Relaxed structures from a DFT study of an adatom of Au on free-standing monolayer SnSe (puckered)

They can include metastable forms and reference structures, such as a clean host or a free molecule. Learned potentials proposed many of the starting structures, and made any amorphous part.

A slab (AuSe50Sn50, net moment 1 μB), relaxed in HSE06:
101
Lattice="20.9809 0 0 0 22.5508 0 0 0 19" pbc="T T F"
Sn 8.422 9.048 7.292
Sn 12.559 9.048 7.292
Sn 0 9.053 7.31
Sn 4.223 9.052 7.31
Sn 16.758 9.052 7.311
Sn 4.21 13.563 7.335
Sn 8.398 13.582 7.329
Sn 12.583 13.582 7.329
Sn 16.771 13.563 7.336
Sn 8.391 4.488 7.388
Sn 12.591 4.488 7.389
Sn 0 4.58 7.417
Sn 4.238 4.556 7.353
Sn 16.743 4.555 7.355
Sn 0 13.556 7.352
Sn 0 18.032 7.417
Sn 8.391 18.117 7.445
Sn 12.59 18.117 7.445
Sn 8.364 0.023 7.489
Sn 12.617 0.023 7.49
Se 2.109 7.188 7.517
Se 6.325 7.188 7.513
Se 10.491 7.154 7.517
Se 14.656 7.188 7.514
Se 18.872 7.188 7.518
Se 2.107 11.688 7.51
Se 6.309 11.698 7.5
Se 10.49 11.706 7.491
Se 14.672 11.699 7.501
Se 18.874 11.688 7.511
Sn 4.199 18.077 7.504
Sn 16.782 18.077 7.505
Sn 0 22.543 7.467
Sn 4.129 0.03 7.576
Sn 16.852 0.031 7.578
Se 6.29 2.628 7.649
Se 10.491 2.613 7.624
Se 2.105 16.179 7.615
Se 6.298 16.218 7.585
Se 14.683 16.218 7.585
Se 18.875 16.179 7.615
Se 10.49 16.251 7.589
Se 14.692 2.628 7.651
Se 2.137 2.739 7.657
Se 18.844 2.739 7.658
Se 6.244 20.712 7.713
Se 10.491 20.711 7.671
Se 14.738 20.712 7.715
Se 2.025 20.718 7.93
Se 18.956 20.718 7.932
Se 0.001 0.887 10.037
Se 8.406 4.946 10.034
Se 12.575 4.946 10.035
Se 4.239 5.012 10.008
Se 16.744 5.012 10.01
Se 0 9.436 9.976
Se 4.218 9.441 9.972
Se 8.411 9.448 9.954
Se 12.57 9.448 9.955
Se 16.763 9.441 9.973
Se 0 13.866 10.028
Se 4.222 13.892 10.01
Se 8.407 13.92 9.997
Se 12.574 13.919 9.997
Se 16.759 13.892 10.011
Se 0.001 5.019 10.065
Se 0 18.247 10.106
Se 8.389 18.443 10.123
Se 12.592 18.443 10.124
Se 8.389 0.41 10.151
Se 12.592 0.41 10.152
Se 4.179 0.473 10.216
Se 16.802 0.472 10.218
Sn 10.491 6.823 10.193
Sn 2.121 6.884 10.193
Sn 6.348 6.864 10.187
Sn 14.634 6.863 10.188
Sn 18.86 6.883 10.194
Sn 2.111 11.304 10.175
Sn 6.32 11.314 10.167
Sn 10.491 11.338 10.161
Sn 14.661 11.314 10.167
Sn 18.871 11.304 10.175
Sn 6.29 15.8 10.245
Sn 10.49 15.784 10.241
Sn 14.691 15.8 10.246
Se 4.254 18.318 10.193
Se 16.726 18.317 10.194
Sn 6.302 2.304 10.328
Sn 10.491 2.288 10.299
Sn 14.68 2.303 10.33
Sn 2.238 2.533 10.34
Sn 18.743 2.533 10.342
Sn 2.109 15.721 10.268
Sn 18.872 15.721 10.269
Sn 10.49 20.32 10.329
Sn 6.291 20.289 10.366
Sn 14.69 20.288 10.367
Sn 2.039 20.09 10.559
Sn 18.942 20.089 10.56
Au 0 21.521 11.708

A slab (AuSe50Sn50, net moment 1 μB), relaxed in HSE06:
101
Lattice="20.9809 0 0 0 22.5508 0 0 0 19" pbc="T T F"
Au 18.417 0.44 7.703
Se 19.117 20.576 7.919
Sn 0.29 22.457 7.937
Sn 15.744 0.343 8.011
Se 18.822 2.883 8.095
Sn 0.16 4.691 8.147
Sn 16.742 18.02 8.146
Sn 12.534 22.492 8.143
Sn 4.279 4.601 8.231
Sn 16.666 4.848 8.196
Sn 0.046 17.98 8.169
Sn 4.307 22.513 8.171
Sn 8.429 22.532 8.234
Se 2.174 2.759 8.306
Sn 8.386 4.584 8.265
Sn 12.42 4.785 8.275
Sn 0.015 9.113 8.33
Sn 16.794 9.149 8.343
Sn 0.009 13.564 8.341
Sn 16.791 13.567 8.339
Sn 4.248 18.003 8.326
Sn 8.414 17.971 8.349
Sn 12.549 18.005 8.311
Se 14.486 20.365 8.326
Se 6.328 2.681 8.418
Se 10.49 2.736 8.409
Se 14.602 3.014 8.438
Sn 4.208 9.104 8.383
Sn 8.353 9.167 8.416
Sn 12.544 9.17 8.407
Sn 4.19 13.558 8.403
Sn 12.584 13.571 8.404
Se 18.895 16.149 8.435
Se 2.296 20.543 8.359
Se 6.356 20.654 8.448
Se 2.089 7.182 8.481
Se 14.673 7.277 8.516
Se 18.892 7.261 8.481
Se 18.896 11.689 8.541
Sn 8.382 13.57 8.457
Se 2.145 16.144 8.508
Se 14.676 16.134 8.465
Se 10.454 20.597 8.454
Se 6.302 7.251 8.551
Se 10.447 7.291 8.577
Se 2.104 11.691 8.587
Se 6.253 11.663 8.632
Se 10.498 11.686 8.635
Se 14.687 11.695 8.586
Se 10.428 16.049 8.602
Se 6.328 16.098 8.608
Se 0.02 0.418 10.576
Se 16.555 0.473 10.599
Sn 18.92 20.463 10.635
Sn 18.82 2.287 10.735
Se 4.203 0.406 10.817
Se 12.598 0.442 10.777
Se 20.951 4.848 10.824
Se 16.844 18.514 10.777
Se 20.956 18.526 10.806
Se 8.418 0.411 10.887
Se 4.205 4.896 10.914
Se 8.382 4.912 10.941
Se 16.812 4.951 10.879
Sn 2.087 2.279 10.954
Se 12.541 5.014 10.953
Se 0.005 9.426 11.006
Se 16.808 9.441 11.019
Se 16.813 13.965 10.995
Se 20.974 13.967 11.002
Se 4.232 18.442 10.986
Se 8.389 18.436 11.007
Se 12.55 18.366 10.983
Sn 2.121 20.335 11.036
Sn 14.675 20.28 11
Sn 6.303 2.275 11.077
Sn 10.493 2.294 11.063
Sn 14.604 2.377 11.09
Sn 2.092 6.747 11.133
Sn 18.917 6.788 11.128
Se 4.146 9.374 11.059
Se 12.607 9.436 11.082
Se 8.371 9.469 11.1
Se 8.371 13.863 11.134
Se 4.163 13.953 11.076
Se 12.631 13.966 11.071
Sn 14.721 15.853 11.146
Sn 18.893 15.871 11.115
Sn 6.309 20.328 11.132
Sn 10.488 20.286 11.132
Sn 6.279 6.778 11.196
Sn 10.424 6.841 11.231
Sn 14.679 6.843 11.169
Sn 2.09 11.291 11.249
Sn 14.71 11.315 11.25
Sn 18.905 11.316 11.209
Sn 2.08 15.837 11.183
Sn 6.24 11.304 11.291
Sn 10.476 11.322 11.297
Sn 6.289 15.784 11.275
Sn 10.485 15.783 11.268

A slab (AuSe50Sn50, charge -1), relaxed in r2SCAN+rVV10:
101
Lattice="20.8404 0 0 0 22.4615 0 0 0 19" pbc="T T F"
Sn 16.722 0.044 6.873
Sn 20.794 0.045 6.887
Sn 4.148 0.01 7.014
Sn 8.338 0.037 7.011
Sn 12.527 0.01 7.009
Sn 4.141 4.533 7.034
Sn 8.338 4.546 7.021
Sn 12.534 4.534 7.03
Sn 8.338 13.511 7.036
Sn 4.159 18.007 7.023
Sn 8.338 17.983 7.021
Sn 12.517 18.007 7.021
Sn 16.772 4.398 7.059
Sn 20.745 4.397 7.059
Sn 4.137 9.018 7.054
Sn 8.338 9.03 7.056
Sn 12.539 9.019 7.053
Sn 16.689 9.003 7.069
Sn 20.828 9.002 7.069
Sn 4.159 13.521 7.058
Sn 12.518 13.521 7.058
Sn 16.683 13.541 7.082
Sn 20.834 13.54 7.082
Sn 16.683 18.055 7.123
Sn 20.834 18.056 7.126
Se 18.758 20.663 7.145
Se 2.086 2.643 7.275
Se 14.589 2.644 7.269
Se 6.253 2.685 7.262
Se 10.423 2.685 7.261
Se 2.07 7.15 7.31
Se 18.758 7.141 7.326
Se 6.239 7.164 7.291
Se 10.437 7.165 7.291
Se 14.607 7.151 7.308
Se 6.249 11.645 7.292
Se 10.427 11.645 7.292
Se 2.07 11.663 7.316
Se 14.607 11.663 7.315
Se 18.759 11.668 7.329
Se 6.258 16.126 7.281
Se 10.418 16.126 7.28
Se 2.081 16.151 7.303
Se 14.596 16.151 7.301
Se 18.759 16.168 7.339
Se 2.091 20.611 7.279
Se 6.259 20.631 7.269
Se 10.416 20.631 7.266
Se 14.584 20.61 7.272
Se 18.758 2.527 7.397
Se 0.054 0.298 9.568
Se 16.618 0.3 9.553
Se 4.185 0.42 9.674
Se 8.338 0.428 9.669
Se 12.491 0.419 9.67
Se 4.153 4.889 9.701
Se 8.338 4.923 9.687
Se 12.523 4.889 9.697
Se 16.683 4.859 9.723
Se 20.833 4.86 9.723
Se -0.001 9.405 9.732
Se 4.164 9.409 9.714
Se 8.338 9.4 9.716
Se 12.513 9.409 9.714
Se 16.678 9.405 9.732
Se 0.004 13.923 9.745
Se 4.168 13.904 9.715
Se 8.338 13.888 9.696
Se 12.509 13.904 9.714
Se 16.672 13.924 9.744
Se 4.191 18.379 9.682
Se 8.339 18.384 9.681
Se 12.486 18.38 9.679
Se 0.028 18.393 9.79
Se 16.649 18.393 9.788
Sn 2.063 2.236 9.928
Sn 14.611 2.236 9.923
Sn 6.253 2.292 9.923
Sn 10.424 2.292 9.921
Sn 6.234 6.769 9.949
Sn 10.443 6.769 9.948
Sn 6.252 15.76 9.946
Sn 10.425 15.759 9.945
Sn 6.256 20.246 9.932
Sn 10.421 20.247 9.93
Sn 2.036 6.726 9.969
Sn 14.64 6.726 9.968
Sn 18.758 6.7 9.987
Sn 2.08 11.269 9.976
Sn 6.247 11.274 9.955
Sn 10.43 11.275 9.954
Sn 14.596 11.269 9.976
Sn 18.758 11.264 9.987
Sn 2.077 15.808 9.972
Sn 14.599 15.809 9.97
Sn 18.759 15.79 9.998
Sn 2.085 20.262 9.963
Sn 14.593 20.265 9.958
Sn 18.757 20.39 9.984
Sn 18.754 1.864 10.395
Au 18.737 22.211 12.127

A slab (AuSe50Sn50, charge -1), relaxed in HSE06:
101
Lattice="20.9809 0 0 0 22.5508 0 0 0 19" pbc="T T F"
Sn 16.844 0.039 6.842
Sn 20.921 0.04 6.844
Sn 4.172 0 6.962
Sn 8.392 0.025 6.96
Sn 12.613 -0.001 6.962
Sn 16.888 4.406 7.014
Sn 20.876 4.406 7.015
Sn 4.166 4.542 6.99
Sn 12.619 4.542 6.989
Sn 8.393 4.556 6.979
Sn 4.162 9.049 7.018
Sn 12.621 9.049 7.018
Sn 16.798 9.032 7.033
Sn 20.966 9.033 7.033
Sn 8.392 9.058 7.022
Sn 4.185 13.566 7.021
Sn 8.392 13.557 6.999
Sn 12.599 13.567 7.021
Sn 16.793 13.588 7.046
Sn 20.971 13.588 7.046
Sn 8.392 18.043 6.975
Sn 4.186 18.067 6.976
Sn 12.598 18.067 6.975
Se 6.293 2.689 7.148
Se 10.492 2.689 7.148
Sn 16.794 18.121 7.08
Sn 20.971 18.121 7.079
Se 6.3 20.701 7.149
Se 10.484 20.701 7.149
Se 18.883 20.737 7.082
Se 2.095 2.643 7.155
Se 14.689 2.642 7.155
Se 2.083 7.175 7.208
Se 6.279 7.186 7.186
Se 10.505 7.186 7.187
Se 14.7 7.175 7.208
Se 18.882 7.163 7.22
Se 2.081 11.7 7.213
Se 6.288 11.682 7.19
Se 10.495 11.683 7.19
Se 14.703 11.7 7.213
Se 18.882 11.706 7.227
Se 2.091 16.206 7.194
Se 6.299 16.175 7.167
Se 10.485 16.174 7.167
Se 14.694 16.206 7.194
Se 18.883 16.222 7.231
Se 2.105 20.682 7.158
Se 14.68 20.681 7.157
Se 18.882 2.532 7.296
Se 0.049 0.276 9.522
Se 16.734 0.276 9.52
Se 4.21 0.411 9.622
Se 8.392 0.418 9.617
Se 12.574 0.411 9.622
Se 8.392 4.931 9.645
Se 4.224 18.436 9.632
Se 8.392 18.447 9.634
Se 12.56 18.435 9.631
Se 4.178 4.896 9.656
Se 12.606 4.895 9.655
Se 16.79 4.875 9.678
Se 20.974 4.875 9.679
Se 4.19 9.44 9.678
Se 8.392 9.429 9.681
Se 12.593 9.44 9.678
Se 16.788 9.434 9.696
Se 20.977 9.434 9.695
Se 8.392 13.934 9.658
Se 0.001 13.974 9.706
Se 4.194 13.951 9.677
Se 12.59 13.951 9.676
Se 16.784 13.974 9.706
Se 0.027 18.46 9.74
Se 16.758 18.459 9.74
Sn 2.078 2.238 9.806
Sn 14.707 2.237 9.805
Sn 6.292 2.289 9.806
Sn 10.493 2.289 9.806
Sn 6.273 6.784 9.841
Sn 10.511 6.784 9.841
Sn 6.291 15.817 9.833
Sn 10.493 15.817 9.833
Sn 2.102 20.328 9.841
Sn 6.297 20.319 9.811
Sn 10.488 20.319 9.812
Sn 14.683 20.329 9.84
Sn 2.046 6.744 9.866
Sn 14.737 6.744 9.866
Sn 18.882 6.719 9.881
Sn 2.091 11.307 9.873
Sn 6.286 11.313 9.852
Sn 10.498 11.313 9.852
Sn 14.693 11.308 9.872
Sn 18.882 11.303 9.884
Sn 2.088 15.865 9.863
Sn 14.695 15.865 9.862
Sn 18.882 15.854 9.889
Sn 18.882 20.478 9.914
Sn 18.882 1.835 10.341
Au 18.878 22.326 12.158

A slab (AuSe50Sn50, charge -2, net moment 1 μB), relaxed in r2SCAN+rVV10:
101
Lattice="20.8404 0 0 0 22.4615 0 0 0 19" pbc="T T F"
Au 18.152 0.828 7.036
Sn 20.471 22.121 7.654
Sn 15.653 0.567 7.808
Sn 12.67 22.253 8.124
Sn 4.14 22.257 8.357
Sn 8.386 22.325 8.426
Se 2.073 2.813 8.477
Se 18.752 3.124 8.512
Sn 4.177 4.61 8.496
Sn 8.297 4.62 8.541
Sn 0.089 4.83 8.464
Sn 12.394 4.818 8.517
Sn 16.727 4.996 8.49
Sn 16.639 17.845 8.529
Se 18.813 20.112 8.508
Se 6.249 2.712 8.641
Se 10.426 2.818 8.6
Sn 20.768 18.004 8.583
Se 14.417 20.142 8.562
Se 14.663 3.103 8.674
Sn 12.493 17.943 8.663
Se 2.24 20.274 8.69
Sn 4.13 17.946 8.772
Sn 8.354 17.873 8.828
Se 10.363 20.408 8.78
Se 6.289 20.521 8.791
Sn 0.075 9.224 8.875
Sn 4.21 9.204 8.933
Sn 12.451 9.211 8.91
Sn 16.676 9.228 8.866
Sn 0.043 13.588 8.937
Sn 16.662 13.553 8.905
Se 2.129 7.319 9.04
Se 10.396 7.281 9.046
Se 14.566 7.369 9.033
Se 18.799 7.382 9.02
Sn 8.292 9.191 8.953
Sn 4.196 13.627 9.033
Sn 12.452 13.554 8.987
Se 18.762 16.023 8.995
Se 6.247 7.284 9.059
Sn 8.311 13.602 9.069
Se 14.529 16.006 9.051
Se 14.564 11.683 9.221
Se 18.778 11.706 9.19
Se 2.174 16.001 9.153
Se 10.344 15.97 9.239
Se 2.118 11.712 9.266
Se 6.26 11.651 9.343
Se 10.397 11.666 9.323
Se 6.293 15.994 9.291
Se 16.567 0.401 10.349
Se 20.692 0.35 10.281
Se 12.609 0.453 10.725
Se 4.095 0.414 10.959
Se 8.384 0.446 11.034
Sn 1.868 2.137 11.045
Sn 18.695 2.123 10.985
Se 16.681 18.419 11.146
Sn 14.677 2.227 11.238
Sn 10.515 2.262 11.216
Se 4.13 4.786 11.195
Se 8.326 4.816 11.238
Se 0.009 4.891 11.164
Se 12.531 4.893 11.196
Se 16.71 4.996 11.186
Sn 14.593 20.282 11.231
Sn 18.789 20.326 11.16
Sn 6.214 2.249 11.275
Se 0.012 18.384 11.258
Se 12.482 18.379 11.327
Se 4.205 18.441 11.43
Sn 2.077 20.285 11.35
Se 8.326 18.458 11.458
Sn 6.251 20.334 11.493
Sn 10.435 20.294 11.455
Sn 6.208 6.631 11.643
Sn 2.095 6.682 11.635
Sn 10.399 6.691 11.648
Sn 14.598 6.769 11.638
Sn 18.813 6.767 11.629
Se 8.343 9.328 11.646
Se 0.02 9.426 11.56
Se 4.157 9.37 11.627
Se 12.506 9.384 11.599
Se 16.689 9.422 11.551
Se 16.677 13.949 11.556
Se 20.83 13.964 11.598
Se 4.179 13.873 11.724
Se 12.522 13.926 11.655
Sn 14.588 15.837 11.724
Sn 18.755 15.864 11.676
Sn 18.782 11.291 11.835
Se 8.347 13.836 11.766
Sn 2.101 15.819 11.798
Sn 2.119 11.273 11.903
Sn 14.581 11.26 11.864
Sn 6.269 15.739 11.931
Sn 10.412 15.764 11.887
Sn 6.25 11.231 11.964
Sn 10.387 11.224 11.951

A slab (AuSe50Sn50, charge +1), relaxed in HSE06:
101
Lattice="20.9809 0 0 0 22.5508 0 0 0 19" pbc="T T F"
Sn 0 17.889 7.402
Sn 4.244 4.555 7.522
Sn 16.737 4.554 7.52
Sn -0.001 9.032 7.461
Sn 4.234 9.037 7.476
Sn 8.427 9.022 7.465
Sn 12.555 9.022 7.464
Sn 16.746 9.036 7.475
Sn 0 13.497 7.479
Sn 4.234 13.522 7.476
Sn 16.746 13.522 7.476
Sn 8.402 13.61 7.538
Sn 12.579 13.61 7.538
Sn 8.399 4.48 7.571
Sn 12.581 4.48 7.57
Sn 0 4.6 7.6
Sn 8.376 0.03 7.672
Sn 12.604 0.029 7.672
Sn 0 0.077 7.684
Sn 4.157 0.076 7.747
Sn 16.824 0.076 7.746
Se 10.49 7.125 7.713
Se 2.119 7.177 7.695
Se 6.342 7.172 7.701
Se 14.639 7.172 7.701
Se 18.862 7.177 7.695
Se 2.123 11.658 7.669
Se 6.352 11.683 7.694
Se 14.628 11.683 7.694
Se 18.858 11.658 7.669
Se 10.49 11.764 7.714
Se 2.139 16.124 7.737
Se 18.842 16.124 7.737
Sn 4.178 18.1 7.688
Sn 16.803 18.1 7.688
Sn 8.385 18.156 7.668
Sn 12.596 18.156 7.668
Se 6.29 2.622 7.84
Se 10.49 2.589 7.822
Se 14.69 2.621 7.839
Se 6.262 16.274 7.835
Se 10.49 16.284 7.829
Se 14.718 16.274 7.835
Se 2.136 2.748 7.866
Se 18.845 2.748 7.865
Se 6.236 20.722 7.901
Se 10.49 20.711 7.889
Se 14.744 20.722 7.901
Se 2.029 20.741 8.042
Se 18.952 20.741 8.043
Se 0 9.42 10.128
Se 4.231 9.426 10.141
Se 8.427 9.433 10.134
Se 12.554 9.432 10.134
Se 16.749 9.426 10.141
Se 0 18.107 10.082
Se 8.409 4.926 10.222
Se 12.573 4.925 10.222
Se 0 5.031 10.249
Se 4.247 5.022 10.179
Se 16.735 5.02 10.177
Se 0 13.824 10.158
Se 4.233 13.85 10.157
Se 16.748 13.85 10.157
Se 8.396 13.954 10.223
Se 12.585 13.954 10.223
Se 8.377 0.402 10.344
Se 12.604 0.401 10.344
Se 0 1.003 10.251
Sn 2.119 11.28 10.342
Sn 18.862 11.279 10.342
Se 8.36 18.485 10.347
Se 12.621 18.485 10.347
Se 4.182 0.485 10.393
Se 16.798 0.486 10.392
Sn 10.491 6.806 10.394
Sn 2.118 6.897 10.378
Sn 6.364 6.859 10.382
Sn 14.618 6.857 10.382
Sn 18.862 6.897 10.377
Sn 6.327 11.295 10.361
Sn 10.491 11.309 10.376
Sn 14.654 11.295 10.361
Sn 2.109 15.659 10.404
Sn 18.872 15.659 10.404
Se 4.135 18.427 10.417
Se 16.847 18.427 10.417
Sn 6.307 2.319 10.526
Sn 10.49 2.286 10.498
Sn 14.673 2.319 10.525
Sn 6.295 15.754 10.474
Sn 10.49 15.838 10.477
Sn 14.686 15.754 10.474
Sn 2.297 2.588 10.552
Sn 18.682 2.589 10.552
Sn 1.968 19.975 10.568
Sn 19.013 19.977 10.569
Sn 10.49 20.335 10.556
Sn 6.304 20.399 10.56
Sn 14.676 20.398 10.56
Au 0.002 21.479 11.598

A slab (AuSe50Sn50, net moment 1 μB), relaxed in HSE06:
101
Lattice="20.9809 0 0 0 22.5508 0 0 0 19" pbc="T T F"
Sn 0.001 9.034 7.313
Sn 4.223 9.033 7.313
Sn 8.422 9.027 7.297
Sn 12.56 9.027 7.297
Sn 16.759 9.033 7.313
Sn 4.211 13.545 7.334
Sn 16.771 13.545 7.334
Sn 8.399 13.565 7.328
Sn 12.583 13.565 7.328
Sn 4.239 4.537 7.365
Sn 8.391 4.469 7.401
Sn 12.591 4.469 7.401
Sn 16.743 4.537 7.365
Sn 0.001 4.562 7.422
Sn 0.001 13.537 7.352
Sn 0.001 18.013 7.417
Sn 8.39 18.102 7.448
Sn 12.592 18.102 7.448
Sn 8.365 0.007 7.501
Sn 12.617 0.007 7.501
Se 10.491 7.134 7.526
Se 2.11 7.17 7.523
Se 6.325 7.168 7.52
Se 14.657 7.168 7.52
Se 18.872 7.17 7.523
Se 2.108 11.669 7.51
Se 6.311 11.68 7.5
Se 10.491 11.688 7.489
Se 14.671 11.68 7.5
Se 18.874 11.669 7.51
Sn 4.198 18.062 7.51
Sn 16.784 18.062 7.51
Sn 0.001 22.526 7.465
Sn 4.128 0.011 7.583
Sn 16.854 0.011 7.583
Se 10.491 2.594 7.636
Se 2.108 16.16 7.614
Se 6.298 16.202 7.584
Se 10.491 16.235 7.588
Se 14.684 16.202 7.584
Se 18.874 16.16 7.614
Se 6.289 2.61 7.662
Se 14.693 2.61 7.662
Se 2.137 2.721 7.664
Se 18.844 2.721 7.665
Se 6.245 20.694 7.722
Se 10.491 20.695 7.681
Se 14.737 20.694 7.722
Se 2.024 20.699 7.932
Se 18.958 20.699 7.931
Se 0 0.87 10.033
Se 8.405 4.928 10.047
Se 12.576 4.928 10.047
Se 4.236 4.994 10.02
Se 16.746 4.994 10.02
Se 0.001 9.419 9.978
Se 4.22 9.424 9.975
Se 8.412 9.43 9.958
Se 12.57 9.43 9.958
Se 16.762 9.424 9.975
Se 0 13.847 10.027
Se 4.222 13.874 10.008
Se 8.408 13.902 9.995
Se 12.574 13.902 9.995
Se 16.76 13.874 10.008
Se 0.001 5.003 10.071
Se 0 18.23 10.106
Se 8.389 18.423 10.127
Se 12.593 18.423 10.127
Se 8.388 0.392 10.164
Se 12.594 0.392 10.164
Se 4.177 0.453 10.224
Se 16.805 0.453 10.224
Sn 6.345 6.846 10.195
Sn 10.491 6.805 10.203
Sn 14.636 6.846 10.195
Sn 2.12 6.867 10.2
Sn 18.862 6.867 10.199
Sn 2.111 11.287 10.175
Sn 6.32 11.298 10.167
Sn 10.491 11.322 10.16
Sn 14.662 11.298 10.167
Sn 18.871 11.287 10.175
Sn 6.289 15.782 10.245
Sn 10.491 15.767 10.24
Sn 14.693 15.782 10.244
Se 4.255 18.298 10.199
Se 16.727 18.298 10.198
Sn 6.3 2.283 10.341
Sn 10.491 2.269 10.311
Sn 14.682 2.283 10.341
Sn 2.237 2.515 10.347
Sn 18.745 2.515 10.347
Sn 2.108 15.704 10.268
Sn 18.874 15.704 10.268
Sn 10.491 20.299 10.338
Sn 6.292 20.271 10.373
Sn 14.69 20.271 10.373
Sn 2.042 20.071 10.56
Sn 18.94 20.071 10.559
Au 0.001 21.504 11.703

A slab (AuSe50Sn50, net moment 1 μB), relaxed in HSE06:
101
Lattice="20.9809 0 0 0 22.5508 0 0 0 19" pbc="T T F"
Sn 8.393 9.043 7.834
Sn 0.034 9.084 7.824
Sn 4.256 9.065 7.821
Sn 12.53 9.064 7.818
Sn 16.752 9.084 7.823
Sn 0.021 13.582 7.81
Sn 4.239 13.581 7.801
Sn 8.393 13.571 7.795
Sn 12.547 13.58 7.8
Sn 16.766 13.581 7.81
Sn 4.249 18.079 7.904
Sn 8.393 18.115 7.907
Sn 12.538 18.078 7.904
Sn 8.394 0.076 8.026
Sn 4.206 4.546 7.981
Sn 8.393 4.533 7.958
Sn 12.579 4.545 7.98
Sn 0.025 4.611 7.984
Sn 16.76 4.61 7.98
Se 2.116 7.181 8.05
Se 14.67 7.182 8.049
Se 18.885 7.23 8.046
Se 6.291 11.644 7.969
Se 10.493 11.644 7.969
Se 2.112 11.702 7.974
Se 14.675 11.702 7.974
Se 18.885 11.707 7.975
Se 2.124 16.199 8.045
Se 6.336 16.171 8.023
Se 10.449 16.171 8.022
Se 14.663 16.198 8.044
Sn 0.024 18.095 7.969
Sn 16.762 18.094 7.969
Sn 4.207 0.075 8.069
Sn 12.58 0.074 8.068
Se 6.298 7.138 8.059
Se 10.486 7.138 8.059
Se 18.884 16.231 8.082
Se 6.29 2.647 8.203
Se 10.495 2.647 8.203
Se 6.288 20.732 8.189
Se 10.498 20.732 8.189
Sn 0.048 0.003 8.283
Sn 16.739 0.002 8.28
Se 2.068 2.686 8.253
Se 14.719 2.686 8.251
Se 18.883 2.772 8.334
Se 18.884 20.65 8.339
Se 2.135 20.683 8.265
Se 14.652 20.683 8.266
Se 8.392 9.449 10.491
Se 0.008 9.487 10.487
Se 4.186 9.451 10.488
Se 12.6 9.45 10.485
Se 16.781 9.486 10.486
Se 0.011 13.906 10.486
Se 4.22 13.899 10.474
Se 8.393 13.864 10.464
Se 12.566 13.898 10.473
Se 16.777 13.905 10.486
Se 4.199 5.001 10.634
Se 8.393 4.97 10.61
Se 12.586 5 10.632
Sn 6.313 11.345 10.642
Sn 10.475 11.344 10.642
Sn 2.113 11.382 10.644
Sn 14.674 11.38 10.643
Sn 18.882 11.401 10.644
Se 4.279 18.32 10.577
Se 12.508 18.319 10.576
Se 8.393 18.419 10.589
Se 8.393 0.416 10.695
Se 4.188 0.471 10.734
Se 12.6 0.472 10.733
Se 16.79 5.093 10.651
Se 20.977 5.09 10.655
Sn 6.318 6.859 10.74
Sn 10.469 6.859 10.739
Sn 2.203 7.014 10.719
Sn 14.579 7.017 10.718
Sn 18.88 7.101 10.721
Sn 2.121 15.788 10.7
Sn 6.304 15.776 10.688
Sn 10.484 15.776 10.687
Sn 14.665 15.787 10.699
Sn 18.883 15.773 10.727
Se 0.068 18.311 10.668
Se 16.718 18.309 10.668
Sn 6.298 20.267 10.833
Sn 10.49 20.267 10.833
Sn 6.31 2.304 10.876
Sn 10.479 2.304 10.875
Sn 2.176 2.459 10.926
Sn 14.612 2.462 10.923
Sn 18.883 20.044 10.946
Sn 2.165 20.214 10.92
Sn 14.622 20.215 10.92
Se 0.338 0.229 10.973
Se 16.449 0.228 10.97
Sn 18.88 3.169 10.966
Au 18.884 0.388 11.205

A slab (AuSe50Sn50, charge -1), relaxed in HSE06:
101
Lattice="20.9809 0 0 0 22.5508 0 0 0 19" pbc="T T F"
Au 18.501 0.68 7.115
Sn 16.085 0.305 8.137
Sn 20.802 22.26 8.347
Sn 12.577 22.393 8.559
Sn 8.369 0.001 8.684
Sn 4.165 4.563 8.72
Sn 8.365 4.568 8.745
Sn 12.525 4.708 8.719
Sn 0.058 4.771 8.719
Sn 16.807 4.86 8.716
Sn 4.14 22.489 8.652
Se 2.061 2.742 8.775
Se 10.496 2.734 8.82
Se 14.744 2.919 8.765
Se 18.898 3.031 8.768
Sn 12.582 18.029 8.846
Sn 16.757 17.96 8.783
Sn 20.907 18.076 8.826
Se 14.524 20.37 8.803
Se 2.142 20.515 8.845
Se 6.274 2.673 8.857
Sn 16.778 9.191 8.946
Sn 4.161 17.975 8.876
Sn 8.379 17.961 8.886
Se 18.994 20.261 8.852
Se 10.452 20.631 8.904
Se 6.287 20.685 8.911
Sn 8.361 9.121 8.969
Sn 0.046 9.181 8.958
Sn 4.227 9.153 8.976
Sn 12.545 9.154 8.955
Sn 0.025 13.604 9.001
Sn 4.201 13.604 9.04
Sn 8.379 13.571 9.036
Sn 12.545 13.576 9.006
Sn 16.771 13.578 8.979
Se 6.287 7.233 9.074
Se 10.478 7.224 9.061
Se 2.13 7.29 9.097
Se 14.661 7.316 9.066
Se 18.904 7.33 9.063
Se 14.635 16.108 9.094
Se 18.871 16.104 9.071
Se 2.116 11.715 9.21
Se 6.312 11.66 9.243
Se 10.469 11.687 9.227
Se 14.658 11.701 9.179
Se 18.888 11.718 9.176
Se 2.188 16.046 9.164
Se 6.31 16.114 9.193
Se 10.42 16.085 9.174
Se 16.783 0.391 10.744
Se 20.847 0.385 10.959
Se 12.66 0.426 11.174
Se 4.125 0.409 11.292
Se 8.407 0.433 11.326
Sn 18.809 2.237 11.32
Sn 1.959 2.233 11.392
Sn 14.782 2.25 11.38
Se 4.17 4.844 11.405
Se 8.383 4.847 11.427
Se 0.01 4.946 11.414
Se 12.611 4.886 11.394
Se 16.787 4.995 11.409
Se 16.771 18.432 11.426
Sn 6.247 2.271 11.509
Sn 10.543 2.289 11.463
Se 0.043 18.375 11.513
Se 12.551 18.449 11.509
Se 4.207 18.493 11.519
Se 8.384 18.525 11.516
Sn 2.086 20.328 11.53
Sn 14.678 20.321 11.478
Sn 18.915 20.289 11.502
Se 12.569 9.421 11.636
Se 16.779 9.45 11.624
Se 0.011 9.453 11.637
Se 16.767 13.96 11.636
Sn 6.278 20.399 11.592
Sn 10.482 20.367 11.594
Sn 6.268 6.71 11.698
Sn 10.475 6.736 11.694
Sn 2.117 6.765 11.727
Sn 14.672 6.802 11.701
Sn 18.907 6.817 11.701
Se 4.202 9.411 11.659
Se 8.407 9.356 11.65
Se 4.243 13.893 11.721
Se 8.383 13.904 11.716
Se 0 13.965 11.664
Se 12.573 13.954 11.671
Sn 18.881 15.854 11.746
Sn 14.662 11.305 11.834
Sn 18.891 11.323 11.831
Sn 2.124 15.829 11.812
Sn 10.466 15.817 11.83
Sn 14.667 15.842 11.769
Sn 2.132 11.305 11.863
Sn 6.306 11.284 11.885
Sn 10.452 11.265 11.876
Sn 6.302 15.785 11.858
